Relaxed crystal structures

PaAu3 (Fm-3m), relaxed in r2SCAN:
{"group": "Fm-3m", "cell": {"a": 6.892}, "sites": [["Pa", "4a", 0, 0, 0], ["Au", "4b", 0.5, 0.5, 0.5], ["Au", "8c", 0.25, 0.25, 0.25]]}

Fe3In (Pmmn), relaxed in r2SCAN:
{"group": "Pmmn", "origin": 2, "cell": {"a": 4.32, "b": 5.352, "c": 4.914}, "sites": [["Fe", "2a", 0.25, 0.25, 0.2206], ["Fe", "4e", 0.25, 0.5098, 0.6394], ["In", "2b", 0.25, 0.75, 0.1368]]}
